Relaxed structures: HfSeS on SnS

In the stack, the two sheets are strained by up to about 3% to share a cell.

The stack (Hf12S28Se12Sn16), relaxed in r2SCAN+rVV10:
68
Lattice="9.6591 0 0 -2.8794 14.4628 0 0 0 23.2218" pbc="T T F"
Sn 3.047 0.824 7.031
Sn 8.727 2.627 7.023
Sn 4.746 4.437 7.013
Sn 0.76 6.243 7.014
Sn 6.43 8.053 7.025
Sn 2.445 9.862 7.027
Sn -1.534 11.675 7.024
Sn 4.147 13.481 7.026
S 9.45 0.079 7.406
S 5.471 1.887 7.407
S 1.488 3.699 7.414
S 7.161 5.512 7.419
S 3.183 7.316 7.391
S -0.802 9.125 7.364
S 4.874 10.929 7.372
S 0.889 12.735 7.4
S 4.347 4.593 9.546
S 0.354 6.413 9.55
S 2.635 0.993 9.576
S 8.319 2.79 9.56
S 6.025 8.226 9.571
S 2.035 10.02 9.575
S -1.941 11.819 9.572
S 3.73 13.638 9.572
Sn 5.885 1.738 9.944
Sn 3.603 7.134 9.925
Sn -0.395 8.956 9.896
Sn 5.274 10.773 9.908
Sn 1.299 12.579 9.943
Sn 1.905 3.55 9.952
Sn 7.587 5.337 9.956
Sn -2.668 14.383 9.95
S 4.432 0.97 13.211
S 0.98 2.177 13.21
S 7.173 3.383 13.208
S 3.71 4.588 13.204
S 0.256 5.795 13.204
S 6.455 7.005 13.211
S 3 8.212 13.222
S -0.459 9.412 13.23
S 5.74 10.612 13.228
S 2.286 11.818 13.214
S -1.177 13.026 13.207
S 5.009 14.229 13.212
Hf 0.308 0.165 14.609
Hf 6.507 1.37 14.615
Hf 3.049 2.577 14.615
Hf -0.411 3.786 14.606
Hf 5.786 4.995 14.604
Hf 2.327 6.198 14.612
Hf -1.132 7.401 14.622
Hf 5.07 8.608 14.625
Hf 1.615 9.815 14.62
Hf -1.843 11.016 14.618
Hf 4.352 12.222 14.623
Hf 0.889 13.427 14.615
Se 2.378 0.569 16.228
Se 8.581 1.777 16.222
Se 5.122 2.982 16.223
Se 1.66 4.183 16.224
Se 7.858 5.386 16.224
Se 4.402 6.59 16.227
Se 0.945 7.797 16.229
Se 7.145 9.006 16.235
Se 3.685 10.216 16.24
Se 0.228 11.424 16.234
Se 6.428 12.628 16.231
Se 2.961 13.829 16.231
